Relaxed structures from a DFT study of Mo on C's site in SiC (P63mc); 4H polytype, hexagonal (h) C site, neutral, Mo relaxed off the site, like an interstitial beside a vacancy

They can include metastable forms, forms that only their symmetry keeps from distorting, and reference structures, such as a clean host or a free molecule. Many lattices were held, and may come from another functional.

A supercell with the defect (35 C, 1 Mo and 36 Si atoms), relaxed in r2SCAN:
72
Lattice="9.228 0 0 4.614 7.9917 0 0 0 10.0714" pbc="T T T"
Si 6.156 5.329 0.03
Si 9.229 5.331 0.001
Si 7.694 7.99 0.001
C 1.713 2.765 1.736
C 0.039 0.004 1.862
C 3.082 0.003 1.887
C 4.64 2.676 1.873
C 7.712 2.695 1.861
C 3.1 5.344 1.873
C 6.168 5.337 1.909
C 9.234 5.33 1.888
C 10.746 7.98 1.858
Si 9.437 1.897 2.097
Si 3.119 1.779 2.505
Si 6.158 1.763 2.485
Si 4.628 4.447 2.517
Si 7.7 4.45 2.541
Si 10.791 4.474 2.505
Si 6.167 7.107 2.54
Si 9.229 7.103 2.516
Si 12.296 7.114 2.486
Mo 8.374 1.283 3.914
C 3.029 1.765 4.389
C 6.128 1.767 4.402
C 4.601 4.432 4.407
C 10.733 4.404 4.388
C 7.661 4.506 4.436
C 6.197 7.043 4.433
C 9.231 7.105 4.407
C 12.285 7.086 4.403
Si 10.54 2.532 4.914
Si 4.58 2.656 5.022
Si 9.229 5.333 5.03
Si 12.28 5.3 5.022
Si 7.695 7.988 5.03
Si 6.134 5.318 5.055
Si 10.746 7.98 5.058
Si 7.558 2.852 5.242
Si 4.712 7.782 5.24
C 6.153 0 6.93
C 10.706 2.628 6.874
C 4.596 2.654 6.907
C 6.134 5.317 6.942
C 9.222 5.329 6.919
C 12.286 5.316 6.906
C 7.688 7.985 6.919
C 7.636 2.707 7.058
C 4.625 7.923 7.057
Si 4.605 0.886 7.549
Si 3.041 3.531 7.482
Si 10.76 6.207 7.549
Si 1.541 0.878 7.563
Si 7.69 0.887 7.555
Si 6.099 3.567 7.608
Si 9.222 3.558 7.562
Si 4.601 6.162 7.607
Si 7.681 6.21 7.555
C 1.552 0.894 9.444
C 4.613 0.891 9.441
C 3.107 3.569 9.365
C 9.241 3.56 9.444
C 10.769 6.212 9.441
C 7.687 0.885 9.45
C 6.134 3.565 9.477
C 4.618 6.192 9.477
C 7.688 6.213 9.45
Si 1.601 2.699 9.967
Si 7.684 2.671 10.043
Si 4.617 7.982 10.044
Si 4.61 2.669 10.061
Si 3.079 5.32 10.061
Si 10.76 7.987 10.056

A supercell with the defect (127 C, 1 Mo and 128 Si atoms), relaxed in r2SCAN:
256
Lattice="12.304 0 0 6.152 10.6556 0 0 0 20.1428" pbc="T T T"
Si 9.238 5.336 -0.001
Si 7.702 7.996 -0.001
Si 10.775 7.997 0
C 1.714 2.765 1.723
C 0.043 0.002 1.86
C 3.088 0.003 1.879
C 6.16 0.007 1.884
C 4.651 2.673 1.874
C 7.711 2.676 1.877
C 10.79 2.7 1.861
C 6.164 5.334 1.884
C 9.237 5.337 1.887
C 12.313 5.337 1.879
C 3.102 5.355 1.874
C 4.635 8.004 1.877
C 7.702 7.994 1.887
C 10.774 7.996 1.89
C 13.852 7.994 1.884
C 15.365 10.646 1.86
Si 12.518 1.898 2.099
Si 3.121 1.781 2.497
Si 6.175 1.784 2.517
Si 9.234 1.765 2.494
Si 4.626 4.447 2.512
Si 7.701 4.449 2.519
Si 10.775 4.463 2.533
Si 13.869 4.476 2.497
Si 6.165 7.109 2.519
Si 9.235 7.108 2.524
Si 12.315 7.111 2.519
Si 15.399 7.12 2.517
Si 7.715 9.764 2.533
Si 10.778 9.774 2.519
Si 13.842 9.768 2.514
Si 16.911 9.778 2.494
Mo 11.463 1.292 3.922
C 3.024 1.76 4.383
C 6.146 1.784 4.413
C 9.217 1.771 4.412
C 4.597 4.431 4.405
C 7.681 4.447 4.415
C 13.802 4.403 4.383
C 10.721 4.542 4.434
C 6.153 7.094 4.415
C 9.231 7.106 4.417
C 12.312 7.115 4.412
C 15.384 7.096 4.413
C 7.756 9.679 4.434
C 10.78 9.769 4.412
C 13.843 9.769 4.41
C 16.909 9.763 4.413
Si 13.612 2.53 4.92
Si 6.155 0.004 5.036
Si 4.567 2.653 5.024
Si 7.687 2.675 5.048
Si 6.13 5.316 5.037
Si 12.302 5.341 5.034
Si 15.347 5.294 5.024
Si 4.622 7.985 5.047
Si 10.769 7.993 5.038
Si 13.847 7.992 5.036
Si 9.239 10.648 5.034
Si 9.196 5.366 5.053
Si 7.707 7.946 5.053
Si 15.362 10.645 5.067
Si 10.64 2.877 5.243
Si 6.275 10.443 5.243
C 9.228 0 6.939
C 13.776 2.626 6.887
C 4.583 2.651 6.914
C 7.67 2.666 6.939
C 6.133 5.317 6.927
C 9.205 5.332 6.943
C 12.293 5.326 6.927
C 15.353 5.308 6.914
C 4.606 7.974 6.938
C 7.682 7.97 6.943
C 10.76 7.988 6.927
C 13.839 7.991 6.925
C 9.221 10.647 6.927
C 12.302 10.654 6.925
C 10.709 2.713 7.064
C 6.166 10.582 7.063
Si 3.023 3.521 7.519
Si 1.535 0.879 7.585
Si 4.603 0.879 7.553
Si 7.681 0.888 7.565
Si 10.766 0.888 7.567
Si 6.119 3.54 7.554
Si 9.175 3.575 7.625
Si 12.295 3.554 7.585
Si 4.588 6.193 7.554
Si 7.67 6.204 7.574
Si 10.753 6.212 7.562
Si 13.829 6.211 7.553
Si 6.145 8.822 7.625
Si 9.219 8.87 7.562
Si 12.298 8.876 7.555
Si 15.376 8.871 7.565
C 4.605 0.879 9.448
C 3.052 3.538 9.431
C 6.13 3.543 9.449
C 4.596 6.201 9.449
C 13.83 6.212 9.448
C 12.295 8.874 9.449
C 1.534 0.881 9.472
C 7.682 0.885 9.457
C 10.757 0.882 9.464
C 9.194 3.558 9.498
C 12.297 3.551 9.472
C 7.674 6.206 9.464
C 10.753 6.209 9.456
C 6.141 8.847 9.498
C 9.216 8.871 9.456
C 15.373 8.873 9.457
Si 4.594 2.657 10.065
Si 7.667 2.66 10.089
Si 10.752 2.662 10.082
Si 13.832 2.658 10.083
Si 6.136 5.318 10.076
Si 9.213 5.33 10.094
Si 12.295 5.327 10.08
Si 15.364 5.314 10.064
Si 7.685 7.978 10.094
Si 10.758 7.987 10.075
Si 13.834 7.987 10.073
Si 16.904 7.973 10.089
Si 6.144 10.644 10.082
Si 9.223 10.648 10.08
Si 12.296 10.651 10.073
Si 15.374 10.652 10.079
C 4.606 2.661 11.955
C 7.68 2.661 11.97
C 10.761 2.663 11.968
C 13.838 2.661 11.967
C 6.146 5.324 11.962
C 9.224 5.331 11.975
C 12.299 5.329 11.965
C 15.373 5.322 11.955
C 7.691 7.987 11.975
C 10.763 7.99 11.962
C 13.837 7.99 11.959
C 16.91 7.984 11.97
C 6.149 10.651 11.968
C 9.227 10.651 11.965
C 12.3 10.652 11.959
C 15.376 10.653 11.964
Si 3.073 1.774 12.589
Si 6.146 1.773 12.589
Si 9.224 1.775 12.592
Si 12.301 1.774 12.592
Si 4.609 4.437 12.586
Si 7.686 4.44 12.594
Si 10.764 4.441 12.594
Si 13.839 4.439 12.589
Si 6.15 7.101 12.594
Si 9.23 7.105 12.601
Si 12.302 7.105 12.591
Si 15.374 7.1 12.589
Si 7.689 9.766 12.594
Si 10.766 9.766 12.591
Si 13.84 9.766 12.59
Si 16.915 9.765 12.592
C 3.082 1.778 14.48
C 6.157 1.776 14.479
C 9.232 1.778 14.483
C 12.309 1.779 14.483
C 4.618 4.443 14.478
C 7.694 4.443 14.485
C 10.771 4.444 14.485
C 13.846 4.445 14.48
C 6.157 7.106 14.485
C 9.235 7.108 14.49
C 12.308 7.109 14.483
C 15.382 7.109 14.479
C 7.695 9.77 14.485
C 10.772 9.769 14.483
C 13.846 9.77 14.482
C 16.922 9.771 14.483
Si 0.004 0.002 15.101
Si 3.083 0.002 15.101
Si 6.156 0.002 15.104
Si 9.231 0.002 15.103
Si 1.544 2.668 15.097
Si 4.622 2.664 15.095
Si 7.694 2.666 15.102
Si 10.77 2.666 15.101
Si 3.08 5.335 15.095
Si 6.156 5.33 15.104
Si 9.232 5.331 15.106
Si 12.308 5.333 15.101
Si 4.617 7.994 15.102
Si 7.695 7.994 15.106
Si 10.772 7.995 15.108
Si 13.845 7.995 15.104
C 0.008 0.005 16.987
C 3.088 0.002 16.986
C 6.16 0.003 16.991
C 9.235 0.004 16.99
C 1.553 2.673 16.982
C 4.633 2.665 16.975
C 7.7 2.668 16.987
C 10.774 2.669 16.987
C 3.087 5.344 16.975
C 6.161 5.333 16.99
C 9.236 5.334 16.991
C 12.312 5.337 16.986
C 4.622 7.998 16.987
C 7.699 7.995 16.991
C 10.775 7.997 16.994
C 13.849 7.997 16.991
Si 1.551 0.89 17.603
Si 4.623 0.893 17.617
Si 7.696 0.893 17.618
Si 10.773 0.892 17.613
Si 3.106 3.569 17.583
Si 6.164 3.557 17.616
Si 9.235 3.559 17.614
Si 12.313 3.561 17.603
Si 4.625 6.223 17.616
Si 7.698 6.22 17.623
Si 10.773 6.221 17.622
Si 13.851 6.221 17.617
Si 6.161 8.882 17.614
Si 9.236 8.883 17.622
Si 12.312 8.884 17.624
Si 15.387 8.882 17.618
C 1.555 0.898 19.492
C 4.624 0.894 19.511
C 7.696 0.895 19.51
C 10.771 0.891 19.509
C 3.135 3.585 19.452
C 6.172 3.56 19.508
C 9.237 3.562 19.505
C 12.322 3.561 19.492
C 4.631 6.228 19.508
C 7.701 6.221 19.516
C 10.774 6.221 19.515
C 13.853 6.22 19.511
C 6.166 8.881 19.505
C 9.237 8.883 19.515
C 12.312 8.884 19.518
C 15.389 8.88 19.51
Si 1.613 2.707 20.023
Si 0.013 -0.001 20.109
Si 3.088 0.003 20.133
Si 6.161 0.006 20.14
Si 9.228 0 20.125
Si 4.64 2.674 20.126
Si 7.704 2.672 20.134
Si 10.773 2.675 20.109
Si 3.098 5.344 20.126
Si 6.165 5.335 20.138
Si 12.313 5.336 20.134
Si 4.628 7.999 20.133
Si 13.852 7.996 20.14

A supercell with the defect (35 C, 1 Mo and 36 Si atoms), relaxed in HSE06 with r2SCAN's correction to the forces for the k-mesh:
72
Lattice="9.2062 0 0 4.6031 7.9728 0 0 0 10.0483" pbc="T T T"
Si 3.074 -0.001 0.003
Si 6.143 5.318 0.033
Si 9.208 5.32 0.003
C 1.72 2.765 1.73
C 0.04 0.011 1.865
C 3.078 0.006 1.885
C 4.635 2.673 1.87
C 7.701 2.686 1.864
C 3.098 5.334 1.87
C 6.16 5.327 1.907
C 9.216 5.319 1.886
C 10.725 7.963 1.857
Si 9.429 1.901 2.091
Si 3.12 1.78 2.502
Si 6.149 1.764 2.482
Si 4.625 4.442 2.513
Si 7.69 4.442 2.539
Si 10.773 4.47 2.502
Si 6.158 7.097 2.539
Si 9.213 7.091 2.513
Si 12.274 7.101 2.482
Mo 8.367 1.289 3.895
C 3.03 1.771 4.381
C 6.13 1.774 4.392
C 4.601 4.43 4.398
C 10.718 4.4 4.38
C 7.654 4.504 4.428
C 6.192 7.036 4.426
C 9.222 7.098 4.4
C 12.271 7.082 4.393
Si 10.514 2.528 4.9
Si 3.082 0.004 5.02
Si 4.578 2.656 5.009
Si 6.127 5.311 5.045
Si 9.215 5.327 5.02
Si 12.258 5.296 5.01
Si 10.733 7.97 5.046
Si 7.553 2.849 5.23
Si 4.708 7.775 5.229
C 6.144 0.003 6.915
C 10.683 2.624 6.855
C 4.591 2.65 6.891
C 6.124 5.308 6.928
C 9.205 5.32 6.905
C 12.262 5.308 6.89
C 7.675 7.969 6.905
C 7.623 2.703 7.044
C 4.618 7.907 7.043
Si 1.539 0.877 7.547
Si 4.597 0.885 7.533
Si 7.674 0.886 7.539
Si 3.035 3.523 7.461
Si 9.202 3.551 7.547
Si 7.665 6.196 7.54
Si 10.737 6.194 7.533
Si 6.086 3.559 7.593
Si 4.591 6.147 7.592
C 3.1 3.56 9.34
C 1.545 0.89 9.425
C 4.599 0.887 9.42
C 7.666 0.881 9.431
C 9.217 3.549 9.425
C 7.668 6.197 9.43
C 10.741 6.195 9.42
C 6.119 3.555 9.459
C 4.605 6.177 9.459
Si 1.6 2.695 9.941
Si 4.599 2.664 10.039
Si 7.667 2.664 10.024
Si 3.072 5.308 10.039
Si 4.606 7.965 10.024
Si 10.735 7.969 10.035

A supercell with the defect (35 C, 1 Mo and 36 Si atoms), relaxed in PBEsol with r2SCAN's correction to the forces for the k-mesh:
72
Lattice="9.2371 0 0 4.6185 7.9995 0 0 0 10.0796" pbc="T T T"
Si 6.164 5.335 0.034
Si 9.239 5.337 0.003
Si 7.702 7.999 0.003
C 1.732 2.777 1.741
C 0.039 0.014 1.879
C 3.088 0.007 1.891
C 4.652 2.682 1.876
C 7.729 2.693 1.878
C 6.181 5.346 1.915
C 9.248 5.336 1.892
C 3.11 5.353 1.875
C 10.756 7.987 1.856
Si 9.462 1.908 2.091
Si 3.134 1.785 2.513
Si 6.17 1.764 2.487
Si 4.642 4.458 2.521
Si 7.717 4.458 2.548
Si 10.81 4.488 2.513
Si 6.18 7.121 2.548
Si 9.242 7.114 2.52
Si 12.31 7.128 2.487
Mo 8.369 1.28 3.895
C 3.038 1.779 4.397
C 6.153 1.781 4.405
C 4.618 4.446 4.411
C 10.756 4.413 4.396
C 7.683 4.521 4.44
C 6.217 7.062 4.438
C 9.255 7.124 4.412
C 12.313 7.11 4.406
Si 10.542 2.533 4.91
Si 3.095 0.006 5.037
Si 4.596 2.666 5.026
Si 9.249 5.347 5.037
Si 12.302 5.316 5.026
Si 6.147 5.329 5.063
Si 10.769 7.998 5.065
Si 7.572 2.861 5.246
Si 4.724 7.796 5.243
C 6.165 0.004 6.939
C 10.718 2.632 6.872
C 4.607 2.659 6.912
C 6.146 5.326 6.95
C 9.236 5.337 6.927
C 12.304 5.326 6.912
C 7.701 7.996 6.927
C 7.652 2.711 7.067
C 4.635 7.937 7.065
Si 3.044 3.534 7.482
Si 1.546 0.882 7.571
Si 4.612 0.889 7.557
Si 7.702 0.89 7.561
Si 6.107 3.571 7.616
Si 9.235 3.563 7.571
Si 4.607 6.168 7.616
Si 7.691 6.217 7.564
Si 10.774 6.214 7.557
C 4.613 0.89 9.449
C 3.11 3.572 9.367
C 10.777 6.214 9.448
C 1.55 0.893 9.457
C 7.691 0.883 9.461
C 6.14 3.566 9.49
C 9.248 3.559 9.457
C 4.621 6.198 9.49
C 7.693 6.218 9.46
Si 1.605 2.704 9.974
Si 4.614 2.672 10.07
Si 7.694 2.671 10.059
Si 3.082 5.325 10.07
Si 4.62 7.993 10.059
Si 10.769 7.994 10.062
